Relaxed point defects in AlGa11O18 (P3)

Each is one defect in a periodic cell, named by the atoms that it adds and removes. Nearby atoms may have rearranged, and its site needn't be the most stable one. Unless it was free, the lattice is the bulk crystal's, which may come from another functional.

One interstitial H atom (Al4Ga44HO72, charge +1), loosely relaxed in r2SCAN:
121
Lattice="9.9317 0 0 4.9658 8.6011 0 0 0 13.4076" pbc="T T T"
Al 4.965 2.886 0.236
Al 9.928 2.879 0.241
Al 7.469 7.174 0.192
Al 12.392 7.168 0.222
O 3.217 0.081 1.077
O 8.101 0.084 1.081
O 0.941 1.49 1.109
O 5.894 1.509 1.101
O 8.265 2.74 1.11
O 3.297 2.77 1.083
O 5.688 4.406 1.104
O 10.655 4.38 1.1
O 3.443 5.824 1.103
O 8.387 5.803 1.097
O 10.743 7.039 1.098
O 5.827 7.121 1.156
Ga 9.801 0.059 1.825
Ga 4.972 0.001 1.897
Ga 7.455 4.315 1.901
Ga 12.418 4.338 1.898
H 6.719 7.918 2.435
Ga 2.542 1.518 2.45
Ga 7.42 1.456 2.511
Ga 4.974 5.739 2.526
Ga 9.932 5.733 2.508
O 6.644 8.516 3.234
O 6.473 0.009 3.337
O 4.217 1.305 3.333
O 9.197 1.271 3.322
O 1.742 2.993 3.33
O 6.697 3.007 3.342
O 3.989 4.313 3.336
O 8.955 4.301 3.341
O 11.662 5.598 3.333
O 4.238 7.33 3.331
O 6.705 5.618 3.353
O 9.194 7.285 3.355
Ga 9.942 2.858 4.144
Ga 12.405 7.161 4.149
Ga 4.961 2.872 4.162
Ga 7.531 7.086 4.296
Ga 4.982 0.002 4.747
Ga 2.487 4.298 4.748
Ga 7.452 4.266 4.751
Ga 14.832 8.571 4.784
O 10.711 1.512 5.52
O 5.72 1.564 5.581
O 8.441 2.837 5.571
O 3.459 2.861 5.577
O 5.723 4.172 5.584
O 10.689 4.151 5.579
O 8.202 5.817 5.63
O 13.176 5.866 5.568
O 5.95 7.176 5.573
O 10.904 7.154 5.582
O 8.222 8.452 5.602
O 13.134 8.466 5.584
Ga 2.488 1.425 6.406
Ga 7.439 1.433 6.422
Ga 4.968 5.73 6.413
Ga 9.947 5.717 6.423
Ga 4.962 2.866 6.988
Ga 9.929 2.864 6.984
Ga 7.454 7.166 7.048
Ga 12.409 7.162 6.989
O 1.725 0.128 7.831
O 6.696 0.125 7.832
O 3.989 1.433 7.826
O 8.961 1.43 7.817
O 1.725 2.73 7.814
O 6.694 2.738 7.827
O 4.209 4.425 7.828
O 9.182 4.419 7.837
O 6.467 5.733 7.835
O 11.441 5.729 7.828
O 4.21 7.039 7.82
O 9.184 7.032 7.844
Ga 4.968 0.003 8.659
Ga 2.479 4.294 8.656
Ga 7.45 4.296 8.66
Ga 14.891 8.6 8.659
Ga 2.478 1.436 9.229
Ga 7.446 1.435 9.235
Ga 4.958 5.73 9.233
Ga 9.932 5.732 9.243
O 3.457 0.011 10.073
O 8.426 0.009 10.078
O 0.755 1.304 10.079
O 5.722 1.304 10.078
O 3.224 2.996 10.075
O 8.19 2.992 10.083
O 5.941 4.31 10.081
O 10.909 4.307 10.081
O 3.238 5.605 10.082
O 8.201 5.6 10.081
O 5.705 7.294 10.073
O 10.677 7.295 10.078
Ga 4.962 2.87 10.874
Ga 9.927 2.87 10.88
Ga 7.443 7.173 10.855
Ga 12.411 7.172 10.874
Ga 4.962 0.004 11.491
Ga 9.927 0.007 11.493
Ga 7.442 4.311 11.5
Ga 12.411 4.305 11.495
O 4.235 1.586 12.328
O 9.197 1.579 12.347
O 6.44 2.894 12.34
O 11.405 2.884 12.336
O 9.173 4.148 12.338
O 4.209 4.15 12.334
O 6.706 5.895 12.343
O 11.685 5.883 12.337
O 8.928 7.177 12.32
O 11.657 8.449 12.323
O 6.698 8.452 12.323
O 13.903 7.192 12.351
Ga 2.483 1.44 13.099
Ga 7.43 1.446 13.119
Ga 4.957 5.734 13.129
Ga 9.929 5.735 13.131

One interstitial H atom (Al4Ga44HO72, charge -1), loosely relaxed in r2SCAN:
121
Lattice="9.9317 0 0 4.9658 8.6011 0 0 0 13.4076" pbc="T T T"
Al 12.422 7.159 0.245
Al 4.984 2.847 0.261
Al 9.944 2.872 0.261
Al 7.441 7.155 0.261
O 3.219 0.069 1.066
O 8.183 0.06 1.104
O 0.951 1.471 1.068
O 5.945 1.487 1.133
O 3.301 2.734 1.068
O 8.285 2.734 1.114
O 5.693 4.353 1.115
O 10.639 4.386 1.134
O 3.427 5.777 1.103
O 8.391 5.787 1.114
O 5.783 7.003 1.134
O 10.757 7.038 1.103
Ga 2.488 4.281 1.89
Ga 7.456 4.291 1.906
Ga 4.983 8.597 1.89
Ga 9.93 8.599 1.89
Ga 2.491 1.423 2.415
Ga 7.456 1.424 2.515
Ga 4.97 5.726 2.515
Ga 9.939 5.727 2.515
O 1.518 0.004 3.325
O 4.206 1.291 3.325
O 9.185 1.293 3.341
O 1.748 2.976 3.324
O 6.71 2.986 3.35
O 3.996 4.292 3.341
O 6.697 5.591 3.348
O 11.665 5.59 3.343
O 4.226 7.289 3.342
O 9.187 7.289 3.341
O 11.443 8.597 3.343
O 8.961 4.299 3.35
Ga 12.422 7.157 4.149
Ga 4.967 2.847 4.154
Ga 9.952 2.856 4.154
Ga 7.451 7.168 4.154
Ga 0.014 -0.001 4.737
Ga 2.495 4.28 4.737
Ga 7.456 4.292 4.744
Ga 9.93 8.592 4.738
O 5.721 1.548 5.582
O 10.701 1.548 5.597
O 3.46 2.851 5.595
O 8.436 2.859 5.579
O 5.728 4.159 5.578
O 10.7 4.157 5.582
O 8.209 5.854 5.578
O 13.176 5.851 5.574
O 5.95 7.165 5.58
O 10.915 7.157 5.573
O 8.21 8.471 5.595
O 13.176 8.462 5.574
Ga 7.456 1.425 6.398
Ga 4.977 5.724 6.397
Ga 9.94 5.721 6.398
Ga 2.491 1.423 6.485
Ga 9.946 2.849 6.997
Ga 4.965 2.854 6.995
Ga 7.459 7.166 6.994
Ga 12.422 7.157 6.979
O 6.697 0.113 7.817
O 8.942 1.417 7.805
O 6.699 2.732 7.824
O 4.227 4.441 7.803
O 9.186 4.412 7.826
O 6.485 5.728 7.824
O 11.454 5.719 7.817
O 4.22 7.038 7.815
O 9.202 7.012 7.803
O 1.753 0.112 7.865
O 3.995 1.439 7.865
O 1.726 2.717 7.866
Ga 2.5 4.289 8.642
Ga 4.972 8.597 8.643
Ga 9.935 8.584 8.641
Ga 7.456 4.292 8.66
Ga 7.456 1.422 9.228
Ga 4.971 5.725 9.228
Ga 9.94 5.724 9.228
Ga 2.491 1.424 9.468
O 10.562 1.297 10.026
O 3.316 3.098 10.023
O 8.495 8.474 10.023
O 5.736 1.288 10.073
O 8.194 2.986 10.073
O 5.958 4.305 10.074
O 10.918 4.302 10.074
O 3.251 5.62 10.072
O 8.218 5.582 10.075
O 5.716 7.281 10.074
O 10.71 7.268 10.071
O 13.374 8.586 10.072
Ga 5.001 2.856 10.902
Ga 9.927 2.88 10.902
Ga 7.442 7.135 10.903
Ga 12.421 7.158 10.888
H 2.492 1.424 11.241
Ga 2.5 4.314 11.486
Ga 7.457 4.292 11.497
Ga 9.956 8.572 11.486
Ga 14.879 8.585 11.488
O 9.207 1.574 12.337
O 6.489 2.886 12.347
O 4.229 4.133 12.338
O 9.157 4.155 12.347
O 6.723 5.833 12.348
O 11.686 5.883 12.341
O 8.933 7.166 12.338
O 13.894 7.157 12.341
O 11.687 8.434 12.341
O 4.409 1.558 12.394
O 11.348 3.016 12.394
O 6.614 8.3 12.394
Ga 2.491 1.425 12.876
Ga 7.459 1.428 13.139
Ga 4.974 5.72 13.14
Ga 9.935 5.726 13.139
